Relaxed structures: Nb10Ga3Sn3

One point defect at a time was put into Nb10Ga3Sn3: Ga vacancy (next to 2 Ga and 8 Nb); Nb vacancy (next to 1 Ga, 2 Nb and 3 Sn). The perfect cell has 32 atoms. Its lattice was held, and the atoms relaxed.

Nb10Ga3Sn3 (P1), relaxed in r2SCAN:
32
Lattice="-2.5642 0 -7.47 2.5642 -7.5078 0 -10.2567 0 0" pbc="T T T"
Nb -10.249 -5.96 -7.464
Nb -5.12 -5.96 -7.464
Nb -7.682 -1.548 -7.463
Nb -2.553 -1.548 -7.463
Ga -10.248 0 -7.324
Ga -5.119 0 -7.324
Nb -7.689 -4.942 -6.387
Nb -2.56 -4.942 -6.387
Nb -10.263 -2.565 -6.387
Nb -5.135 -2.565 -6.387
Nb -6.425 -7.505 -4.893
Nb -1.296 -7.505 -4.893
Nb -11.525 -0.003 -4.899
Nb -6.396 -0.003 -4.899
Sn -5.122 -4.97 -4.803
Sn 0.006 -4.97 -4.803
Sn -7.698 -2.537 -4.802
Sn -2.569 -2.537 -4.802
Nb -7.685 -4.845 -3.209
Nb -2.556 -4.845 -3.209
Nb -10.26 -2.663 -3.209
Nb -5.132 -2.663 -3.209
Sn -10.268 0 -2.336
Sn -5.14 0 -2.336
Nb -5.139 -5.939 -2.093
Nb -0.011 -5.939 -2.093
Nb -7.701 -1.569 -2.092
Nb -2.573 -1.569 -2.092
Ga -8.974 -3.76 -1.043
Ga -3.846 -3.76 -1.043
Ga -6.41 -3.748 -1.036
Ga -1.282 -3.748 -1.036

Nb10Ga3Sn3 (P1), relaxed in PBEsol:
32
Lattice="-2.5441 0 -7.4143 2.5441 -7.4539 0 -10.1762 0 0" pbc="T T T"
Nb -10.172 -5.923 -7.408
Nb -5.084 -5.923 -7.408
Nb -7.626 -1.531 -7.407
Nb -2.538 -1.531 -7.407
Ga -10.171 0 -7.271
Ga -5.083 0 -7.271
Nb -7.63 -4.902 -6.336
Nb -2.542 -4.902 -6.336
Nb -10.18 -2.552 -6.336
Nb -5.092 -2.552 -6.336
Nb -6.373 -7.452 -4.859
Nb -1.285 -7.452 -4.859
Nb -11.435 -0.002 -4.861
Nb -6.347 -0.002 -4.861
Sn -5.084 -4.933 -4.766
Sn 0.004 -4.933 -4.766
Sn -7.635 -2.521 -4.766
Sn -2.547 -2.521 -4.766
Nb -7.628 -4.811 -3.19
Nb -2.539 -4.811 -3.19
Nb -10.178 -2.644 -3.19
Nb -5.09 -2.644 -3.19
Sn -10.182 0 -2.318
Sn -5.094 0 -2.318
Nb -5.095 -5.9 -2.077
Nb -0.006 -5.9 -2.077
Nb -7.637 -1.554 -2.076
Nb -2.549 -1.554 -2.076
Ga -8.904 -3.73 -1.034
Ga -6.36 -3.724 -1.03
Ga -3.816 -3.73 -1.034
Ga -1.272 -3.724 -1.03

A neutral Ga vacancy (next to 2 Ga and 8 Nb) in Nb10Ga3Sn3 (P1), 32-atom cell, relaxed in r2SCAN:
31
Lattice="-2.5642 0 -7.47 2.5642 -7.5078 0 -10.2567 0 0" pbc="T T T"
Nb -7.685 -1.553 -7.468
Nb -5.143 -5.959 -7.446
Ga -7.691 -7.503 -7.333
Ga -5.133 -0.009 -7.312
Nb -7.705 -4.939 -6.384
Nb -2.533 -4.923 -6.428
Nb -10.285 -2.587 -6.429
Nb -5.124 -2.573 -6.387
Nb -8.962 -7.504 -4.918
Nb -6.428 -7.506 -4.918
Nb -3.83 -7.494 -4.887
Nb -3.856 -0.02 -4.899
Sn -5.151 -4.959 -4.791
Sn -0.021 -4.993 -4.808
Sn -7.679 -2.524 -4.805
Sn -2.538 -2.54 -4.803
Nb -2.589 -4.843 -3.209
Nb -10.195 -2.713 -3.154
Nb -5.094 -2.654 -3.203
Nb -7.772 -4.795 -3.147
Sn -10.257 -0.002 -2.374
Sn -2.558 -7.5 -2.324
Nb -5.127 -5.937 -2.096
Nb -7.738 -1.609 -2.07
Nb -2.563 -1.572 -2.087
Nb 0.053 -5.892 -2.049
Ga -6.475 -3.759 -1.04
Ga -3.846 -3.759 -1.031
Ga -1.218 -3.748 -1.035
Nb -7.761 -5.936 -0.039
Nb 0.078 -1.574 -0.028

A neutral Ga vacancy (next to 2 Ga and 8 Nb) in Nb10Ga3Sn3 (P1), 32-atom cell, relaxed in PBEsol:
31
Lattice="-2.5441 0 -7.4143 2.5441 -7.4539 0 -10.1762 0 0" pbc="T T T"
Nb -5.102 -5.921 -7.393
Nb -7.629 -1.538 -7.412
Ga -7.63 -7.449 -7.283
Ga -5.095 -0.008 -7.263
Nb -2.504 -4.885 -6.376
Nb -10.212 -2.574 -6.383
Nb -7.644 -4.9 -6.336
Nb -5.085 -2.556 -6.335
Nb -8.892 -7.452 -4.88
Nb -6.378 -7.451 -4.88
Nb -3.8 -7.443 -4.852
Nb -3.825 -0.018 -4.861
Sn -0.016 -4.953 -4.771
Sn -5.105 -4.922 -4.757
Sn -7.623 -2.509 -4.77
Sn -2.523 -2.524 -4.766
Nb -2.558 -4.807 -3.185
Nb -5.061 -2.636 -3.183
Nb -7.711 -4.763 -3.131
Nb -10.115 -2.694 -3.129
Sn -10.176 -0.002 -2.351
Sn -2.537 -7.447 -2.306
Nb -5.089 -5.895 -2.079
Nb -7.683 -1.595 -2.054
Nb -2.538 -1.561 -2.07
Nb 0.057 -5.85 -2.034
Ga -6.433 -3.731 -1.035
Ga -3.816 -3.731 -1.025
Ga -1.2 -3.723 -1.022
Nb -7.703 -5.89 -0.038
Nb 0.077 -1.561 -0.026

A neutral Nb vacancy (next to 1 Ga, 2 Nb and 3 Sn) in Nb10Ga3Sn3 (P1), 32-atom cell, relaxed in r2SCAN:
31
Lattice="-2.5642 0 -7.47 2.5642 -7.5078 0 -10.2567 0 0" pbc="T T T"
Ga -2.496 -7.497 -7.251
Ga -10.261 -0.01 -7.297
Nb -7.703 -4.94 -6.37
Nb -2.585 -4.883 -6.376
Nb -10.283 -2.575 -6.352
Nb -5.153 -2.615 -6.391
Nb -9.073 -7.495 -4.949
Nb -8.987 -0.008 -4.904
Nb -6.24 -0.018 -4.919
Sn -5.108 -5.039 -4.799
Sn -0.094 -5.048 -4.797
Sn -7.687 -2.502 -4.808
Sn -2.674 -2.423 -4.785
Nb -7.701 -4.826 -3.212
Nb -2.586 -4.786 -3.209
Nb -10.278 -2.687 -3.228
Nb -5.166 -2.718 -3.193
Sn -2.449 -7.502 -2.433
Sn -10.278 -0.008 -2.41
Nb -5.121 -5.949 -2.074
Nb -7.674 -1.555 -2.092
Nb 0.036 -5.926 -2.032
Nb -2.535 -1.584 -2.015
Ga -3.86 -3.764 -1.027
Ga -1.282 -3.769 -1.037
Ga -8.966 -3.736 -1.041
Ga -6.415 -3.743 -1.015
Nb -7.657 -5.964 -0.043
Nb -2.565 -5.987 -0.007
Nb -5.124 -1.515 -0.008
Nb 0.027 -1.547 -0.035

A neutral Nb vacancy (next to 1 Ga, 2 Nb and 3 Sn) in Nb10Ga3Sn3 (P1), 32-atom cell, relaxed in PBEsol:
31
Lattice="-2.5441 0 -7.4143 2.5441 -7.4539 0 -10.1762 0 0" pbc="T T T"
Ga -10.168 -0.018 -7.261
Ga -2.462 -7.434 -7.176
Nb -7.65 -4.916 -6.32
Nb -2.565 -4.824 -6.321
Nb -10.209 -2.567 -6.297
Nb -5.11 -2.597 -6.341
Nb -8.957 -7.439 -4.917
Nb -8.912 -0.01 -4.866
Nb -6.24 -0.021 -4.883
Sn -5.074 -4.989 -4.769
Sn -0.102 -5.03 -4.754
Sn -7.632 -2.504 -4.781
Sn -2.66 -2.38 -4.739
Nb -7.645 -4.799 -3.191
Nb -2.572 -4.739 -3.192
Nb -10.201 -2.672 -3.213
Nb -5.127 -2.698 -3.17
Sn -2.427 -7.443 -2.434
Sn -10.194 -0.013 -2.379
Nb -5.079 -5.91 -2.066
Nb -7.609 -1.542 -2.088
Nb 0.034 -5.89 -2.007
Nb -2.521 -1.564 -1.986
Ga -8.895 -3.707 -1.036
Ga -6.365 -3.717 -1.006
Ga -3.829 -3.741 -1.015
Ga -1.272 -3.739 -1.03
Nb -2.534 -5.954 -0.011
Nb -7.598 -5.926 -0.039
Nb -5.073 -1.493 -0.014
Nb 0.026 -1.532 -0.028
